Relaxed point defects in Ac2Ti3O9 (I4/mcm)

Each is one defect in a periodic cell, named by the atoms that it adds and removes. Nearby atoms may have rearranged, and its site needn't be the most stable one. Unless it was free, the lattice is the bulk crystal's, which may come from another functional.

One O vacancy (Ac16O71Ti24, charge +2), loosely relaxed in r2SCAN:
111
Lattice="0 10.8798 0 10.8798 0 0 2.72 2.72 -12.3995" pbc="T T T"
O 7.012 4.308 -12.388
Ti 10.866 5.441 -12.37
Ti 5.441 5.455 -12.372
O 12.01 7.017 -12.385
O 4.308 9.305 -12.379
Ti 5.455 10.878 -12.371
Ti 10.878 10.867 -12.373
O 9.305 12.013 -12.383
O 4.226 3.846 -12.19
O 12.473 4.235 -12.205
O 3.844 12.09 -12.209
O 12.09 12.477 -12.189
O 8.156 2.727 -10.447
O 5.467 5.492 -10.428
O 10.831 5.465 -10.422
O 2.721 8.158 -10.447
O 8.156 8.16 -10.445
O 10.854 10.83 -10.421
O 5.489 10.858 -10.422
Ac 5.539 2.717 -10.189
Ac 10.779 2.733 -10.195
Ac 2.737 5.54 -10.189
Ac 8.153 5.455 -10.16
Ac 5.452 8.162 -10.161
Ac 10.869 8.153 -10.168
Ac 2.715 10.783 -10.199
Ac 8.164 10.872 -10.167
O 12.282 4.029 -8.593
O 4.036 4.051 -8.57
O 4.046 12.292 -8.589
O 12.295 12.278 -8.594
O 6.789 4.075 -8.426
O 9.513 4.09 -8.422
O 4.092 6.81 -8.418
O 6.806 6.79 -8.398
O 9.536 6.806 -8.412
O 12.254 6.79 -8.432
O 4.072 9.533 -8.434
O 6.791 9.518 -8.412
O 9.518 9.535 -8.415
O 12.236 9.511 -8.434
O 6.811 12.236 -8.422
O 9.531 12.254 -8.44
Ti 10.882 10.88 -8.058
Ti 8.163 2.725 -7.986
Ti 5.444 5.445 -8.005
Ti 10.878 5.449 -8.039
Ti 2.725 8.163 -7.988
Ti 8.159 8.167 -7.985
Ti 5.44 10.886 -8.041
Ti 2.72 2.725 -7.949
O 10.929 10.934 -6.254
O 2.71 2.722 -6.172
O 8.159 2.717 -6.196
O 5.392 5.392 -6.205
O 10.931 5.389 -6.236
O 2.72 8.165 -6.197
O 8.161 8.161 -6.199
O 5.383 10.93 -6.237
Ti 10.882 10.884 -4.467
Ti 2.713 2.715 -4.37
Ti 8.158 2.715 -4.409
Ti 5.43 5.431 -4.405
Ti 10.88 5.431 -4.441
Ti 2.712 8.158 -4.411
Ti 8.156 8.16 -4.413
Ti 5.429 10.882 -4.442
O 9.515 1.344 -3.966
O 1.341 1.362 -3.955
O 4.07 1.351 -3.96
O 6.785 1.364 -3.969
O 9.526 4.072 -3.978
O 1.348 6.802 -3.981
O 6.792 6.806 -3.961
O 9.513 6.787 -3.977
O 1.36 9.535 -3.967
O 4.084 9.513 -3.968
O 6.8 9.528 -3.988
O 9.533 9.518 -3.984
O 1.364 4.087 -3.949
O 4.078 4.066 -3.935
O 6.806 4.081 -3.948
O 4.067 6.794 -3.947
Ac 10.873 2.764 -2.259
Ac 10.876 8.115 -2.275
Ac 2.762 10.869 -2.259
Ac 8.112 10.882 -2.275
Ac 5.443 2.721 -2.223
Ac 2.72 5.448 -2.223
Ac 8.155 5.436 -2.236
Ac 5.44 8.156 -2.237
O 10.876 5.445 -1.956
O 5.44 10.875 -1.956
O 10.874 10.877 -1.957
O 2.683 2.669 -1.921
O 8.206 2.688 -1.917
O 5.441 5.442 -1.946
O 2.669 8.192 -1.917
O 8.193 8.212 -1.919
Ti 10.878 10.88 -0.174
O 7.03 1.12 -0.016
O 6.552 3.83 -0.006
O 1.119 3.851 -0.019
O 3.827 4.327 -0.012
Ti 5.442 5.44 -0.013
Ti 10.88 5.441 -0.023
O 7.051 6.556 -0.007
O 9.759 7.033 -0.013
O 4.325 7.053 -0.01
O 3.847 9.762 -0.011
Ti 5.441 10.879 -0.022

One Ac vacancy (Ac15O72Ti24, charge -3), loosely relaxed in r2SCAN:
111
Lattice="0 10.8798 0 10.8798 0 0 2.72 2.72 -12.3995" pbc="T T T"
Ti 8.158 2.734 -12.389
Ti 8.164 8.146 -12.391
Ti 5.428 10.884 -12.39
Ti 10.892 10.877 -12.389
Ti 2.72 2.77 -12.349
Ti 5.387 5.438 -12.347
Ti 10.932 5.441 -12.348
Ti 2.72 8.109 -12.346
O 2.719 2.633 -10.461
O 8.166 2.728 -10.457
O 5.528 5.439 -10.46
O 10.793 5.438 -10.461
O 8.156 8.15 -10.458
O 2.721 8.248 -10.46
O 5.43 10.873 -10.457
O 10.889 10.886 -10.457
Ac 5.382 2.779 -10.153
Ac 10.943 2.782 -10.157
Ac 8.16 5.439 -10.166
Ac 5.378 8.095 -10.162
Ac 10.941 8.102 -10.152
Ac 2.718 10.881 -10.166
Ac 8.163 10.882 -10.175
O 6.784 9.503 -8.471
O 9.513 9.526 -8.462
O 6.805 12.231 -8.462
O 9.534 12.256 -8.462
O 6.798 4.07 -8.442
O 9.504 4.086 -8.433
O 6.814 6.791 -8.438
O 9.521 6.807 -8.442
O 4.071 9.531 -8.438
O 12.228 9.521 -8.441
O 4.09 12.238 -8.443
O 12.246 12.226 -8.433
O 4.111 4.048 -8.333
O 12.197 4.037 -8.342
O 4.124 6.84 -8.347
O 12.209 6.831 -8.332
Ti 8.17 2.74 -8.02
Ti 2.719 2.804 -8.008
Ti 5.366 5.435 -8.012
Ti 10.965 5.448 -8.006
Ti 2.73 8.079 -8.012
Ti 8.157 8.142 -8.03
Ti 5.423 10.882 -8.029
Ti 10.904 10.879 -8.02
O 2.722 2.72 -6.192
O 8.157 2.709 -6.204
O 5.442 5.441 -6.196
O 10.881 5.445 -6.191
O 2.728 8.158 -6.195
O 8.155 8.169 -6.212
O 5.452 10.876 -6.211
O 10.872 10.873 -6.204
Ti 2.723 2.715 -4.397
Ti 8.151 2.718 -4.403
Ti 5.433 5.438 -4.403
Ti 10.875 5.444 -4.396
Ti 2.72 8.152 -4.403
Ti 8.154 8.16 -4.413
Ti 5.44 10.874 -4.413
Ti 10.879 10.869 -4.403
O 4.074 1.341 -3.977
O 9.508 1.347 -3.968
O 1.347 1.367 -3.981
O 6.787 1.368 -3.971
O 1.369 4.087 -3.957
O 4.09 4.065 -3.964
O 6.806 4.09 -3.978
O 9.528 4.065 -3.98
O 1.347 6.809 -3.962
O 4.064 6.782 -3.963
O 6.785 6.813 -3.976
O 9.502 6.793 -3.976
O 1.373 9.524 -3.978
O 4.095 9.504 -3.974
O 6.814 9.533 -3.969
O 9.529 9.505 -3.972
Ac 5.442 2.72 -2.201
Ac 10.875 2.712 -2.228
Ac 2.708 5.424 -2.197
Ac 8.16 5.431 -2.217
Ac 5.439 8.155 -2.216
Ac 10.879 8.163 -2.2
Ac 2.71 10.881 -2.217
Ac 8.179 10.895 -2.201
O 2.731 2.693 -1.972
O 8.149 2.74 -1.974
O 5.441 5.446 -1.965
O 10.855 5.449 -1.972
O 2.728 8.159 -1.965
O 8.152 8.161 -1.966
O 5.443 10.871 -1.965
O 10.901 10.868 -1.974
O 9.719 1.559 -0.095
O 1.161 3.88 -0.101
O 1.639 1.081 -0.031
O 7.05 1.103 -0.024
O 4.339 1.612 -0.025
O 6.543 3.826 -0.025
O 3.832 4.334 -0.023
O 9.242 4.357 -0.031
O 7.064 6.536 -0.002
O 1.614 6.55 -0.024
O 4.343 7.062 -0.011
O 9.774 7.057 -0.024
O 1.107 9.262 -0.024
O 6.536 9.255 -0.014
O 3.817 9.782 -0.003
O 9.265 9.769 -0.024

One Ac vacancy (Ac15O72Ti24, charge -2, atomic moments summing to 0.9 μB), loosely relaxed in r2SCAN:
111
Lattice="0 10.8798 0 10.8798 0 0 2.72 2.72 -12.3995" pbc="T T T"
Ti 2.72 2.771 -12.36
Ti 5.388 5.438 -12.36
Ti 10.933 5.44 -12.359
Ti 2.72 8.109 -12.359
O 9.783 9.257 -12.388
O 6.539 12.501 -12.389
O 2.72 2.622 -10.467
O 8.168 2.737 -10.454
O 5.54 5.438 -10.468
O 10.784 5.438 -10.467
O 8.155 8.143 -10.456
O 2.72 8.259 -10.467
O 5.423 10.873 -10.455
O 10.896 10.886 -10.454
Ac 5.377 2.781 -10.189
Ac 10.949 2.787 -10.194
Ac 8.163 5.441 -10.201
Ac 5.374 8.093 -10.201
Ac 10.943 8.095 -10.188
Ac 2.721 10.882 -10.201
Ac 8.16 10.882 -10.198
O 6.784 9.502 -8.468
O 9.516 9.525 -8.461
O 6.805 12.235 -8.461
O 9.537 12.258 -8.46
O 6.791 4.07 -8.426
O 9.513 4.087 -8.417
O 4.112 6.83 -8.351
O 6.807 6.792 -8.423
O 9.53 6.811 -8.425
O 4.073 9.525 -8.422
O 12.229 9.512 -8.426
O 4.092 12.248 -8.425
O 12.247 12.233 -8.417
O 12.21 4.049 -8.342
O 4.1 4.059 -8.333
O 12.22 6.819 -8.333
Ti 8.168 2.727 -8.011
Ti 2.722 2.771 -7.987
Ti 5.392 5.439 -7.995
Ti 10.933 5.445 -7.987
Ti 2.726 8.108 -7.996
Ti 8.158 8.155 -8.021
Ti 5.437 10.88 -8.02
Ti 10.89 10.881 -8.011
O 2.722 2.72 -6.185
O 8.156 2.702 -6.205
O 5.44 5.443 -6.193
O 10.881 5.443 -6.185
O 2.725 8.156 -6.193
O 8.155 8.177 -6.213
O 5.46 10.876 -6.213
O 10.864 10.873 -6.205
Ti 2.724 2.714 -4.382
Ti 8.15 2.716 -4.4
Ti 5.434 5.438 -4.393
Ti 10.874 5.444 -4.382
Ti 2.72 8.153 -4.394
Ti 8.153 8.161 -4.41
Ti 5.442 10.873 -4.41
Ti 10.877 10.869 -4.4
O 4.075 1.34 -3.978
O 9.508 1.347 -3.964
O 1.345 1.366 -3.979
O 6.787 1.367 -3.972
O 1.368 4.086 -3.954
O 4.09 4.066 -3.962
O 6.805 4.089 -3.978
O 9.527 4.064 -3.978
O 1.347 6.809 -3.961
O 4.064 6.783 -3.964
O 6.785 6.813 -3.98
O 9.501 6.794 -3.978
O 1.371 9.524 -3.978
O 4.094 9.504 -3.98
O 6.813 9.531 -3.973
O 9.528 9.506 -3.972
Ac 5.441 2.715 -2.202
Ac 10.878 2.715 -2.227
Ac 2.709 5.427 -2.196
Ac 8.159 5.438 -2.217
Ac 5.442 8.16 -2.215
Ac 10.875 8.16 -2.201
Ac 2.718 10.879 -2.218
Ac 8.169 10.887 -2.202
O 2.732 2.692 -1.976
O 8.15 2.738 -1.974
O 10.854 5.45 -1.975
O 5.443 5.451 -1.968
O 2.732 8.161 -1.967
O 8.148 8.16 -1.966
O 5.442 10.866 -1.965
O 10.9 10.868 -1.974
O 9.714 1.553 -0.094
O 1.169 3.888 -0.101
Ti 5.438 0.013 0
O 1.637 1.083 -0.031
O 7.049 1.103 -0.022
O 4.339 1.61 -0.025
O 6.543 3.827 -0.028
O 3.834 4.333 -0.024
O 9.244 4.356 -0.031
Ti 5.445 5.426 -0.001
O 1.614 6.553 -0.024
O 4.342 7.061 -0.002
O 9.772 7.057 -0.024
Ti 2.708 8.165 -0.001
Ti 8.173 8.157 -0.001
O 1.108 9.262 -0.028
O 6.536 9.255 0
O 9.265 9.768 -0.022

One Ti vacancy (Ac16O72Ti23, charge -4), relaxed in r2SCAN:
111
Lattice="0 10.8798 0 10.8798 0 0 2.72 2.72 -12.3995" pbc="T T T"
O 4.465 3.856 -12.394
O 7.122 4.374 -12.395
Ti 5.415 5.39 -12.396
O 3.792 6.525 -12.396
O 6.538 7.091 -12.393
O 11.943 7.124 -12.397
O 7.089 9.782 -12.397
O 3.857 11.855 -12.396
O 8.161 2.717 -10.451
O 2.718 8.165 -10.451
O 5.454 5.453 -10.424
O 10.87 5.454 -10.431
O 8.164 8.163 -10.427
O 5.453 10.868 -10.43
O 10.869 10.869 -10.446
Ac 5.352 2.718 -10.241
Ac 10.963 2.718 -10.237
Ac 2.718 5.353 -10.24
Ac 8.172 5.443 -10.195
Ac 5.442 8.161 -10.195
Ac 10.876 8.171 -10.189
Ac 8.158 10.878 -10.19
Ac 2.72 10.962 -10.234
O 2.718 2.72 -10.089
O 6.788 4.065 -8.473
O 4.096 6.814 -8.466
O 12.255 6.785 -8.453
O 12.229 9.504 -8.45
O 9.531 12.262 -8.459
O 4.098 4.119 -8.385
O 9.509 4.101 -8.443
O 12.2 4.098 -8.371
O 6.824 6.793 -8.441
O 9.533 6.822 -8.425
O 4.069 9.535 -8.447
O 6.789 9.501 -8.427
O 9.496 9.529 -8.427
O 4.12 12.222 -8.373
O 6.812 12.223 -8.442
O 12.229 12.207 -8.374
Ti 2.716 2.716 -8.091
Ti 8.163 2.721 -8.043
Ti 5.44 5.438 -8.023
Ti 10.885 5.443 -7.985
Ti 2.721 8.162 -8.042
Ti 8.161 8.162 -7.996
Ti 5.441 10.882 -7.985
Ti 10.879 10.881 -7.962
O 2.748 2.743 -6.208
O 8.138 2.744 -6.229
O 5.467 5.464 -6.211
O 10.861 5.468 -6.172
O 2.738 8.133 -6.229
O 8.132 8.137 -6.191
O 5.46 10.856 -6.172
O 10.851 10.858 -6.193
Ti 2.721 2.719 -4.439
Ti 8.158 2.718 -4.416
Ti 5.438 5.439 -4.405
Ti 10.879 5.438 -4.359
Ti 2.714 8.157 -4.415
Ti 8.159 8.163 -4.379
Ti 5.436 10.879 -4.358
Ti 10.883 10.885 -4.31
O 1.37 1.394 -4.028
O 6.786 1.377 -3.959
O 9.479 1.379 -4.029
O 4.103 4.071 -3.974
O 6.81 4.1 -3.975
O 9.531 4.065 -3.953
O 4.065 6.778 -3.977
O 6.775 6.808 -3.961
O 1.399 9.502 -4.03
O 4.09 9.5 -3.957
O 9.501 9.481 -4.016
O 4.068 1.339 -3.941
O 1.37 4.097 -3.95
O 1.344 6.815 -3.948
O 9.503 6.786 -3.934
O 6.811 9.535 -3.927
O 10.88 10.879 -2.312
Ac 10.879 2.634 -2.167
Ac 5.444 2.724 -2.212
Ac 2.724 5.433 -2.212
Ac 8.153 5.44 -2.207
Ac 5.427 8.154 -2.207
Ac 10.885 8.249 -2.16
Ac 2.632 10.882 -2.165
Ac 8.248 10.886 -2.16
O 2.731 2.732 -1.955
O 8.147 2.733 -1.972
O 5.434 5.437 -1.975
O 2.73 8.148 -1.97
O 8.147 8.148 -1.978
O 10.88 5.434 -1.95
O 5.437 10.883 -1.95
Ti 5.44 0 -0.001
O 7.075 1.074 0
O 9.742 1.746 -0.003
Ti 8.211 2.696 -0.001
O 6.509 3.819 -0.004
Ti 0 5.44 -0.001
Ti 5.439 5.441 -0.002
O 1.656 6.476 -0.005
O 7.061 6.51 -0.008
O 9.807 7.076 -0.007
Ti 2.668 8.184 -0.001
Ti 8.184 8.21 -0.005
O 6.477 9.226 -0.007
O 9.135 9.744 -0.007
O 3.804 9.806 -0.002

One interstitial O atom (Ac16O73Ti24, charge -2), loosely relaxed in r2SCAN:
113
Lattice="0 10.8798 0 10.8798 0 0 2.72 2.72 -12.3995" pbc="T T T"
O 9.786 3.803 -12.38
Ti 10.87 5.406 -12.393
O 6.525 7.068 -12.376
Ti 8.129 8.152 -12.392
O 9.259 6.539 -12.347
O 2.791 8.036 -10.565
O 10.769 10.943 -10.564
O 2.694 2.7 -10.451
O 8.134 2.717 -10.488
O 5.431 5.423 -10.485
O 10.913 5.439 -10.437
O 8.163 8.195 -10.434
O 5.427 10.859 -10.449
Ac 10.827 8.104 -10.299
Ac 2.764 10.913 -10.269
Ac 8.136 5.413 -10.159
Ac 5.436 2.715 -10.148
Ac 10.857 2.657 -10.091
Ac 2.717 5.453 -10.109
Ac 5.379 8.148 -10.097
Ac 8.183 10.878 -10.098
O 12.251 9.501 -9.006
O 6.778 4.066 -8.479
O 4.142 6.722 -8.462
O 9.527 6.804 -8.455
O 9.425 12.321 -8.467
O 4.056 4.047 -8.425
O 12.217 4.049 -8.408
O 9.503 4.118 -8.43
O 6.834 6.787 -8.433
O 12.235 6.839 -8.388
O 3.988 9.539 -8.379
O 6.783 9.502 -8.407
O 9.581 9.506 -8.376
O 12.268 12.132 -8.374
O 4.08 12.238 -8.439
O 6.76 12.218 -8.423
Ti 2.678 2.649 -7.978
Ti 8.141 2.666 -7.978
Ti 5.375 5.425 -7.981
Ti 10.843 5.428 -7.989
Ti 8.151 8.121 -7.986
Ti 5.38 10.845 -7.979
Ti 2.411 8.34 -7.791
Ti 11.105 10.513 -7.764
O 12.019 9.26 -6.73
O 2.71 2.686 -6.182
O 8.141 2.7 -6.162
O 5.414 5.424 -6.167
O 10.848 5.43 -6.194
O 8.15 8.124 -6.19
O 5.411 10.873 -6.183
O 3.13 7.901 -6.117
O 10.636 11.269 -6.11
Ti 2.713 2.711 -4.38
Ti 8.149 2.71 -4.379
Ti 5.429 5.43 -4.382
Ti 10.879 5.441 -4.385
Ti 2.755 8.138 -4.421
Ti 8.16 8.161 -4.382
Ti 5.429 10.873 -4.381
Ti 10.859 10.916 -4.408
O 4.061 1.341 -3.967
O 6.775 1.36 -3.958
O 1.367 4.085 -3.968
O 4.08 4.056 -3.958
O 9.518 4.064 -3.96
O 1.35 6.801 -3.993
O 6.782 6.798 -3.959
O 9.507 6.786 -3.978
O 1.379 9.54 -3.967
O 6.804 9.525 -3.967
O 9.519 9.509 -3.987
O 1.347 1.384 -3.929
O 9.478 1.362 -3.862
O 6.8 4.082 -3.941
O 4.08 6.759 -3.862
O 4.101 9.506 -3.935
Ac 10.89 8.168 -2.261
Ac 5.435 2.715 -2.216
Ac 10.862 2.726 -2.224
Ac 2.705 5.43 -2.219
Ac 8.156 5.434 -2.229
Ac 5.441 8.145 -2.224
Ac 2.705 10.861 -2.236
Ac 8.149 10.866 -2.217
O 2.742 2.708 -1.975
O 10.881 5.451 -2.016
O 8.168 8.158 -2.016
O 5.428 10.9 -1.974
O 8.117 2.712 -1.931
O 5.431 5.399 -1.928
O 2.717 8.149 -1.942
O 10.87 10.878 -1.945
O 1.109 3.796 -0.102
O 9.254 4.323 -0.062
O 7.046 6.532 -0.062
O 6.517 9.267 -0.094
Ti 10.87 0.013 -0.015
O 1.621 1.088 -0.008
O 4.345 1.627 -0.024
O 9.785 1.624 -0.008
Ti 2.706 2.709 -0.011
Ti 0.006 5.422 -0.021
O 1.61 6.546 -0.023
O 9.758 7.035 -0.011
O 4.346 7.066 -0.005
Ti 2.737 8.15 -0.011
Ti 8.144 8.162 -0.02
O 1.112 9.272 -0.036
O 3.806 9.783 -0.012
O 9.266 9.768 -0.023
Ti 5.428 10.864 -0.008

One interstitial O atom (Ac16O73Ti24, charge -1, atomic moments summing to 0.9 μB), loosely relaxed in r2SCAN:
113
Lattice="0 10.8798 0 10.8798 0 0 2.72 2.72 -12.3995" pbc="T T T"
O 9.776 3.803 -12.384
O 7.059 4.338 -12.388
Ti 10.864 5.409 -12.392
O 9.254 6.533 -12.351
O 6.525 7.054 -12.382
Ti 8.132 8.142 -12.393
Ti 8.142 13.583 -12.398
O 2.704 2.705 -10.452
O 8.15 2.702 -10.458
O 5.424 5.43 -10.457
O 2.768 8.077 -10.521
O 5.428 10.863 -10.452
O 10.801 10.927 -10.521
O 10.9 5.428 -10.435
O 8.149 8.177 -10.435
Ac 10.827 8.102 -10.258
Ac 2.752 10.904 -10.246
Ac 5.44 2.715 -10.147
Ac 10.866 2.689 -10.13
Ac 8.142 5.413 -10.142
Ac 2.714 5.451 -10.135
Ac 5.406 8.151 -10.131
Ac 8.172 10.875 -10.135
O 12.221 9.498 -8.9
O 4.056 4.064 -8.426
O 6.781 4.06 -8.445
O 9.51 4.094 -8.424
O 12.226 4.056 -8.419
O 4.101 6.775 -8.441
O 6.816 6.788 -8.426
O 9.521 6.799 -8.44
O 12.242 6.821 -8.397
O 4.016 9.522 -8.404
O 6.779 9.504 -8.419
O 9.544 9.52 -8.398
O 4.08 12.239 -8.44
O 6.785 12.214 -8.425
O 12.245 12.173 -8.405
O 9.497 12.259 -8.441
Ti 2.707 2.691 -7.99
Ti 8.177 2.675 -7.987
Ti 10.871 5.44 -7.987
Ti 5.395 5.452 -7.986
Ti 8.16 8.146 -7.987
Ti 5.415 10.867 -7.991
Ti 2.601 8.249 -7.872
Ti 10.971 10.754 -7.872
O 12.188 9.465 -6.929
O 2.713 2.7 -6.194
O 8.157 2.689 -6.18
O 5.411 5.435 -6.18
O 10.867 5.435 -6.192
O 8.155 8.143 -6.192
O 5.423 10.873 -6.196
O 3.024 7.864 -6.126
O 10.587 11.18 -6.126
Ti 2.708 2.706 -4.393
Ti 8.146 2.706 -4.387
Ti 5.428 5.423 -4.386
Ti 10.873 5.431 -4.387
Ti 2.744 8.118 -4.397
Ti 8.152 8.152 -4.387
Ti 5.427 10.867 -4.394
Ti 10.841 10.901 -4.397
O 4.056 1.334 -3.968
O 1.338 1.371 -3.952
O 6.772 1.357 -3.959
O 1.363 4.076 -3.96
O 4.078 4.05 -3.959
O 9.516 4.059 -3.96
O 1.348 6.789 -3.963
O 6.781 6.794 -3.96
O 9.505 6.783 -3.97
O 1.361 9.52 -4.025
O 4.093 9.496 -3.951
O 6.798 9.521 -3.96
O 9.511 9.505 -3.964
O 9.476 1.358 -3.866
O 6.797 4.076 -3.95
O 4.08 6.755 -3.865
Ac 5.422 2.702 -2.219
Ac 10.865 2.718 -2.221
Ac 2.706 5.417 -2.213
Ac 8.156 5.434 -2.226
Ac 5.441 8.143 -2.22
Ac 10.875 8.155 -2.246
Ac 2.704 10.862 -2.246
Ac 8.14 10.863 -2.213
O 2.73 2.698 -1.955
O 10.874 5.435 -1.986
O 2.707 8.161 -1.953
O 8.156 8.152 -1.986
O 5.421 10.888 -1.955
O 10.882 10.866 -1.952
O 8.117 2.717 -1.929
O 5.439 5.395 -1.929
O 1.102 3.796 -0.058
O 6.518 9.259 -0.057
Ti 10.872 0.002 -0.01
O 1.619 1.083 0
O 9.776 1.61 -0.01
Ti 2.704 2.7 0.001
O 9.253 4.319 -0.035
Ti 10.877 5.422 -0.007
O 1.608 6.54 -0.016
O 7.04 6.531 -0.034
O 9.757 7.035 -0.004
O 4.332 7.054 -0.01
Ti 2.725 8.15 -0.009
Ti 8.143 8.155 -0.007
O 1.102 9.261 -0.026
O 3.805 9.777 -0.002
O 9.262 9.766 -0.014

One interstitial Ac atom (Ac17O72Ti24, charge +3), loosely relaxed in r2SCAN:
113
Lattice="0 10.8798 0 10.8798 0 0 2.72 2.72 -12.3995" pbc="T T T"
O 9.777 3.832 -12.386
O 7.054 4.332 -12.391
O 12.489 4.327 -12.395
Ti 10.881 5.442 -12.398
O 9.275 6.553 -12.355
O 6.554 7.055 -12.386
O 11.996 7.052 -12.395
Ti 8.165 8.158 -12.397
O 9.773 9.275 -12.388
O 7.047 9.766 -12.394
O 9.282 11.988 -12.396
O 2.733 2.711 -10.485
O 8.151 2.707 -10.456
O 5.429 5.431 -10.456
O 5.432 10.891 -10.488
O 10.892 5.449 -10.393
O 2.715 8.169 -10.432
O 8.169 8.168 -10.387
O 10.894 10.873 -10.422
Ac 5.442 2.723 -10.208
Ac 10.883 2.714 -10.22
Ac 2.722 5.446 -10.176
Ac 8.16 5.44 -10.178
Ac 5.438 8.158 -10.221
Ac 10.882 8.161 -10.184
Ac 2.72 10.88 -10.18
Ac 8.172 10.876 -10.178
O 4.07 4.086 -8.441
O 6.788 4.067 -8.444
O 9.505 4.076 -8.442
O 12.242 4.052 -8.445
O 4.104 6.808 -8.443
O 6.797 6.782 -8.44
O 4.084 9.541 -8.439
O 6.772 9.521 -8.448
O 6.808 12.227 -8.443
O 12.264 12.242 -8.438
O 4.094 12.251 -8.445
O 9.529 12.263 -8.442
O 9.567 6.843 -8.335
O 12.23 6.822 -8.33
O 9.544 9.508 -8.332
O 12.204 9.48 -8.333
Ti 10.884 5.335 -8.059
Ti 8.059 8.161 -8.068
Ti 2.758 2.717 -7.987
Ti 8.127 2.716 -8.003
Ti 5.439 5.403 -8.004
Ti 2.827 8.161 -8.027
Ti 5.442 10.914 -7.986
Ti 10.885 10.982 -8.036
O 2.752 2.718 -6.197
O 8.135 2.72 -6.208
O 5.437 5.413 -6.208
O 10.879 5.504 -6.214
O 2.656 8.162 -6.192
O 8.225 8.159 -6.22
Ac 10.881 8.158 -6.206
O 10.885 10.811 -6.198
O 5.447 10.905 -6.196
Ti 2.76 2.714 -4.402
Ti 8.128 2.725 -4.417
Ti 10.887 5.333 -4.377
Ti 5.436 5.405 -4.418
Ti 8.056 8.151 -4.388
Ti 5.452 10.914 -4.401
Ti 10.873 10.983 -4.353
Ti 2.825 8.162 -4.344
O 1.309 6.834 -4.084
O 9.528 6.82 -4.078
O 1.343 9.498 -4.069
O 9.559 9.477 -4.084
O 1.357 1.387 -3.967
O 4.074 1.351 -3.959
O 6.792 1.377 -3.965
O 9.5 1.366 -3.963
O 1.376 4.08 -3.965
O 4.098 4.07 -3.963
O 6.812 4.092 -3.961
O 9.523 4.055 -3.966
O 4.084 6.776 -3.959
O 6.773 6.806 -3.967
O 4.109 9.514 -3.969
O 6.802 9.537 -3.962
Ac 5.446 2.72 -2.199
Ac 10.88 2.721 -2.188
Ac 2.718 5.441 -2.224
Ac 8.167 5.443 -2.234
Ac 5.44 8.162 -2.187
Ac 10.881 8.158 -2.229
Ac 2.715 10.871 -2.236
Ac 8.162 10.879 -2.226
O 2.731 2.73 -1.954
O 10.873 5.449 -1.989
O 2.713 8.146 -2.02
O 8.167 8.152 -1.978
O 5.453 10.889 -1.953
O 10.868 10.873 -2.016
O 8.153 2.728 -1.923
O 5.452 5.433 -1.92
Ti 5.441 0.003 -0.005
O 1.607 1.109 -0.044
Ti 2.725 2.718 -0.005
O 1.11 3.841 -0.002
Ti 10.879 5.442 -0.007
O 1.606 6.549 -0.025
O 9.771 7.049 -0.005
Ti 2.718 8.163 -0.013
Ti 8.165 8.157 -0.006
O 1.109 9.267 -0.043
O 3.831 9.764 -0.044
O 9.271 9.765 -0.023
Ti 0.005 10.876 -0.012

O in place of one Ac atom (Ac15O73Ti24, charge -1), loosely relaxed in r2SCAN:
112
Lattice="0 10.8798 0 10.8798 0 0 2.72 2.72 -12.3995" pbc="T T T"
Ti 5.378 5.439 -12.364
Ti 10.92 5.439 -12.367
Ti 2.722 8.109 -12.353
O 9.781 9.264 -12.372
O 7.054 9.774 -12.394
Ti 5.425 10.887 -12.387
Ti 10.89 10.881 -12.395
O 9.264 11.978 -12.398
O 6.545 12.495 -12.384
O 11.989 12.484 -12.388
Ti 2.722 2.779 -12.345
O 8.192 2.742 -10.453
O 5.525 5.437 -10.459
O 10.69 5.445 -10.49
O 2.737 8.252 -10.461
O 2.745 2.625 -10.438
O 8.171 8.138 -10.444
O 5.416 10.87 -10.44
O 10.902 10.89 -10.422
Ac 5.402 2.781 -10.196
Ac 10.935 2.789 -10.231
Ac 8.137 5.444 -10.228
Ac 5.391 8.093 -10.21
Ac 10.917 8.114 -10.222
Ac 2.705 10.888 -10.213
Ac 8.165 10.886 -10.233
O 2.135 5.439 -9.029
O 6.777 9.511 -8.459
O 9.501 9.539 -8.464
O 6.805 12.225 -8.451
O 9.529 12.254 -8.464
O 6.84 4.067 -8.446
O 9.548 4.059 -8.369
O 12.313 4.302 -8.438
O 12.32 6.577 -8.434
O 6.849 6.798 -8.442
O 9.563 6.847 -8.376
O 12.223 9.434 -8.432
O 4.076 9.555 -8.409
O 4.099 12.218 -8.406
O 12.239 12.311 -8.424
O 4.161 4.004 -8.307
O 4.164 6.885 -8.331
Ti 2.847 2.669 -7.99
Ti 8.111 2.695 -7.994
Ti 5.37 5.443 -8.015
Ti 2.84 8.212 -7.994
Ti 8.105 8.187 -8.009
Ti 5.489 10.878 -7.994
Ti 10.853 10.887 -8.04
Ti 10.645 5.448 -7.882
O 2.71 2.706 -6.2
O 8.123 2.688 -6.198
O 5.455 5.449 -6.208
O 2.707 8.169 -6.205
O 8.128 8.194 -6.209
O 5.494 10.873 -6.205
O 10.863 10.877 -6.234
O 10.772 5.45 -6.12
Ti 2.718 2.717 -4.39
Ti 8.144 2.715 -4.384
Ti 5.433 5.444 -4.413
Ti 2.715 8.155 -4.398
Ti 8.146 8.167 -4.401
Ti 5.442 10.875 -4.388
Ti 10.872 10.873 -4.427
Ti 10.856 5.446 -4.3
O 4.071 1.34 -3.991
O 9.507 1.343 -3.981
O 1.345 1.361 -3.986
O 6.783 1.367 -3.961
O 1.366 4.086 -3.959
O 4.084 4.07 -3.975
O 6.796 4.089 -3.972
O 9.512 4.062 -3.959
O 1.345 6.815 -3.959
O 4.056 6.785 -3.973
O 6.783 6.817 -3.974
O 1.366 9.528 -3.979
O 4.088 9.508 -3.99
O 6.811 9.532 -3.956
O 9.531 9.507 -3.979
O 9.489 6.805 -3.948
Ac 5.43 2.718 -2.215
Ac 10.873 2.702 -2.236
Ac 2.708 5.425 -2.201
Ac 8.141 5.434 -2.216
Ac 5.433 8.159 -2.224
Ac 10.874 8.175 -2.199
Ac 2.705 10.884 -2.227
Ac 8.176 10.886 -2.215
O 2.734 2.693 -1.974
O 8.156 2.724 -1.98
O 10.852 5.449 -1.997
O 5.425 5.462 -1.959
O 2.726 8.168 -1.96
O 5.421 10.868 -1.969
O 8.154 8.164 -1.939
O 10.888 10.872 -1.947
O 7.043 1.097 -0.053
O 9.708 1.552 -0.056
O 6.541 3.839 -0.066
O 1.166 3.888 -0.104
Ti 5.436 0.012 -0.005
O 1.641 1.08 -0.03
O 4.335 1.608 -0.008
O 3.839 4.325 -0.003
O 9.246 4.354 -0.031
Ti 5.439 5.43 -0.002
O 1.608 6.555 -0.026
O 9.768 7.049 -0.009
O 1.108 9.262 -0.007
